Relaxed surfaces of C3Ti4Al2 (P-3m1)

Miller indices refer to the conventional cell with roughly a = 3.1 Å, c = 14.2 Å. A slab's termination, or an adsorbate's site, needn't be the most stable one. Unless it was free, the lattice is the bulk crystal's, which may come from another functional.

A (0001) slab (2 Al, 3 C and 4 Ti atoms), relaxed in r2SCAN:
9
Lattice="3.063 0 0 -1.5315 2.6527 0 0 0 26.5066" pbc="T T F"
Al 1.532 0.884 7.397
Ti 0 0 9.637
C 0 1.768 10.711
Ti 1.532 0.884 12.051
C 0 0 13.253
Ti 0 1.768 14.456
C 1.532 0.884 15.795
Ti 0 0 16.87
Al 0 1.768 19.11
